Relaxed surfaces of SnCaMg4Bi2 (Amm2)

Miller indices refer to the conventional cell with roughly a = 4.7 Å, b = 4.7 Å, c = 20.8 Å. A slab's termination, or an adsorbate's site, needn't be the most stable one. Unless it was free, the lattice is the bulk crystal's, which may come from another functional.

A (001) slab (8 Bi, 4 Ca, 16 Mg and 4 Sn atoms), relaxed in r2SCAN with the first 18 atoms held:
32
Lattice="4.7522 0 0 0 9.2767 0 0 0 36.0749" pbc="T T F"
Sn 2.376 0 13.247
Sn 2.376 4.638 13.247
Mg 0 0 14.898
Mg 2.376 2.319 14.921
Mg 0 4.638 14.898
Mg 2.376 6.958 14.921
Bi 0 2.319 16.822
Bi 0 6.958 16.822
Ca 2.376 0 18.037
Ca 2.376 4.638 18.037
Bi 2.376 2.319 20.315
Bi 2.376 6.958 20.315
Mg 0 2.319 21.982
Mg 0 6.958 21.982
Mg 2.376 0 22.06
Mg 2.376 4.638 22.06
Sn 0 0 23.774
Sn 0 4.638 23.774
Ca 2.376 0 9.158
Bi 0 2.25 9.695
Bi 0 7.026 9.695
Mg 0 4.638 11.427
Mg 2.376 2.356 11.526
Mg 2.376 6.92 11.526
Mg 0 0 11.631
Mg 2.376 4.638 25.361
Mg 0 2.278 25.468
Mg 0 6.998 25.468
Mg 2.376 0 25.565
Bi 2.376 2.39 27.315
Bi 2.376 6.886 27.315
Ca 0 4.638 27.832

A (001) slab (4 Bi, 2 Ca, 8 Mg and 2 Sn atoms), relaxed in r2SCAN with the first 8 atoms held:
16
Lattice="4.6384 0 0 0 4.7522 0 0 0 33.7973" pbc="T T F"
Mg 0 0 12.62
Mg 2.319 2.376 12.643
Bi 2.319 0 14.545
Ca 0 2.376 15.76
Bi 2.319 2.376 18.037
Mg 2.319 0 19.704
Mg 0 2.376 19.782
Sn 0 0 21.496
Bi 2.319 0 7.374
Mg 2.319 2.376 9.117
Mg 0 0 9.175
Sn 0 2.376 10.993
Mg 2.319 0 23.125
Mg 0 2.376 23.117
Bi 2.319 2.376 25.181
Ca 0 0 25.601

A (104) slab (6 Bi, 3 Ca, 12 Mg and 3 Sn atoms), relaxed in r2SCAN with the first 8 atoms held:
24
Lattice="4.7522 0 0 2.3761 14.0315 0 0 0 24.2049" pbc="T T F"
Mg 4.752 3.542 10.99
Mg 2.376 7.617 11.49
Bi 4.752 0.699 11.577
Ca 2.376 11.489 11.811
Sn 2.376 4.828 12.123
Mg 2.376 1.95 12.678
Bi 4.752 9.044 12.747
Mg 4.752 6.066 13.215
Mg 4.752 6.485 7.842
Bi 4.752 3.633 7.983
Mg 2.376 10.658 7.982
Sn 2.376 7.899 8.514
Ca 4.752 0.413 8.589
Bi 4.752 12.116 8.88
Mg 2.376 4.816 9.197
Mg 4.752 9.147 9.722
Mg 4.752 0.416 14.5
Mg 2.376 4.626 15.007
Ca 2.376 8.31 15.066
Bi 2.376 11.567 15.134
Sn 2.376 1.732 15.704
Mg 4.752 12.856 15.925
Bi 4.752 6.078 16.163
Mg 4.752 3.093 16.392

A (106) slab (8 Bi, 4 Ca, 16 Mg and 4 Sn atoms), relaxed in r2SCAN with the first 11 atoms held:
32
Lattice="4.7522 0 0 2.3761 17.4487 0 0 0 26.2348" pbc="T T F"
Mg 2.376 5.509 11.612
Mg 4.752 17.167 11.645
Sn 2.376 2.649 11.676
Ca 2.376 9.239 12.698
Mg 4.752 3.645 12.992
Bi 4.752 6.656 13.128
Bi 2.376 12.462 13.115
Mg 2.376 15.365 13.107
Mg 2.376 1.81 14.41
Mg 4.752 13.468 14.444
Sn 4.752 16.399 14.474
Bi 4.752 2.573 7.384
Mg 4.752 5.34 7.932
Mg 2.376 3.434 8.742
Sn 2.376 6.607 8.899
Mg 2.376 9.392 8.896
Bi 4.752 10.638 10.043
Mg 4.752 1.61 10.113
Ca 2.376 12.954 10.126
Mg 4.752 7.57 10.225
Bi 2.376 16.135 10.296
Ca 2.376 5.566 15.164
Mg 2.376 17.28 15.782
Mg 2.376 11.544 15.882
Bi 4.752 2.995 16.042
Bi 2.376 8.613 16.008
Mg 4.752 9.687 17.02
Mg 4.752 15.417 17.214
Sn 4.752 12.543 17.377
Ca 2.376 1.28 17.783
Mg 2.376 13.677 18.362
Bi 2.376 16.64 18.685
